Relaxed structures: RbVN2

In RbVN2, a fraction x of the Rb atoms was replaced by Cs. Every composition used one cell of 8 atoms with 2 of these sites, and the atoms and the lattice relaxed.

RbVN2 (Fd-3m), relaxed in PBEsol+SOC (our DFT code):
{"group": "Fd-3m", "origin": 2, "cell": {"a": 8.225}, "sites": [["N", "16d", 0, 0, 0.5], ["Rb", "8a", 0.125, 0.125, 0.125], ["V", "8b", 0.125, 0.125, 0.625]]}

RbVN2 (Fd-3m), relaxed in vdW-DF3-opt2 (Quantum ESPRESSO):
{"group": "Fd-3m", "origin": 2, "cell": {"a": 8.259}, "sites": [["N", "16d", 0, 0, 0.5], ["Rb", "8a", 0.125, 0.125, 0.125], ["V", "8b", 0.125, 0.125, 0.625]]}

RbVN2 (Fd-3m), relaxed in SCAN (VASP):
{"group": "Fd-3m", "origin": 2, "cell": {"a": 8.251}, "sites": [["N", "16d", 0, 0, 0.5], ["Rb", "8a", 0.125, 0.125, 0.125], ["V", "8b", 0.125, 0.125, 0.625]]}

RbVN2 (Fd-3m), relaxed in N12-SX (VASP):
{"group": "Fd-3m", "origin": 2, "cell": {"a": 8.207}, "sites": [["N", "16d", 0, 0, 0.5], ["Rb", "8a", 0.125, 0.125, 0.125], ["V", "8b", 0.125, 0.125, 0.625]]}

RbVN2 (Fd-3m), relaxed in rev-vdW-DF2 (CP2K):
{"group": "Fd-3m", "origin": 2, "cell": {"a": 8.294}, "sites": [["N", "16d", 0, 0, 0.5], ["Rb", "8a", 0.125, 0.125, 0.125], ["V", "8b", 0.125, 0.125, 0.625]]}

CsRbV2N4 (F-43m), relaxed in PBEsol+SOC (our DFT code):
{"group": "F-43m", "cell": {"a": 8.251}, "sites": [["Cs", "4c", 0.25, 0.25, 0.25], ["N", "16e", 0.1251, 0.1251, 0.8749], ["Rb", "4b", 0, 0, 0.5], ["V", "4a", 0, 0, 0], ["V", "4d", 0.25, 0.25, 0.75]]}

CsRbV2N4 (F-43m), relaxed in vdW-DF3-opt2 (Quantum ESPRESSO):
{"group": "F-43m", "cell": {"a": 8.288}, "sites": [["Cs", "4c", 0.25, 0.25, 0.25], ["N", "16e", 0.1251, 0.1251, 0.8749], ["Rb", "4b", 0, 0, 0.5], ["V", "4a", 0, 0, 0], ["V", "4d", 0.25, 0.25, 0.75]]}

CsRbV2N4 (F-43m), relaxed in SCAN (VASP):
{"group": "F-43m", "cell": {"a": 8.288}, "sites": [["Cs", "4c", 0.25, 0.25, 0.25], ["N", "16e", 0.1251, 0.1251, 0.8749], ["Rb", "4b", 0, 0, 0.5], ["V", "4a", 0, 0, 0], ["V", "4d", 0.25, 0.25, 0.75]]}

CsRbV2N4 (F-43m), relaxed in N12-SX (VASP):
{"group": "F-43m", "cell": {"a": 8.245}, "sites": [["Cs", "4c", 0.25, 0.25, 0.25], ["N", "16e", 0.1251, 0.1251, 0.8749], ["Rb", "4b", 0, 0, 0.5], ["V", "4a", 0, 0, 0], ["V", "4d", 0.25, 0.25, 0.75]]}

CsRbV2N4 (F-43m), relaxed in rev-vdW-DF2 (CP2K):
{"group": "F-43m", "cell": {"a": 8.329}, "sites": [["Cs", "4c", 0.25, 0.25, 0.25], ["N", "16e", 0.1251, 0.1251, 0.8749], ["Rb", "4b", 0, 0, 0.5], ["V", "4a", 0, 0, 0], ["V", "4d", 0.25, 0.25, 0.75]]}

CsVN2 (Fd-3m), relaxed in PBEsol+SOC (our DFT code):
{"group": "Fd-3m", "origin": 2, "cell": {"a": 8.281}, "sites": [["Cs", "8a", 0.125, 0.125, 0.125], ["N", "16d", 0, 0, 0.5], ["V", "8b", 0.125, 0.125, 0.625]]}

CsVN2 (Fd-3m), relaxed in vdW-DF3-opt2 (Quantum ESPRESSO):
{"group": "Fd-3m", "origin": 2, "cell": {"a": 8.32}, "sites": [["Cs", "8a", 0.125, 0.125, 0.125], ["N", "16d", 0, 0, 0.5], ["V", "8b", 0.125, 0.125, 0.625]]}

CsVN2 (Fd-3m), relaxed in SCAN (VASP):
{"group": "Fd-3m", "origin": 2, "cell": {"a": 8.331}, "sites": [["Cs", "8a", 0.125, 0.125, 0.125], ["N", "16d", 0, 0, 0.5], ["V", "8b", 0.125, 0.125, 0.625]]}

CsVN2 (Fd-3m), relaxed in rev-vdW-DF2 (CP2K):
{"group": "Fd-3m", "origin": 2, "cell": {"a": 8.369}, "sites": [["Cs", "8a", 0.125, 0.125, 0.125], ["N", "16d", 0, 0, 0.5], ["V", "8b", 0.125, 0.125, 0.625]]}
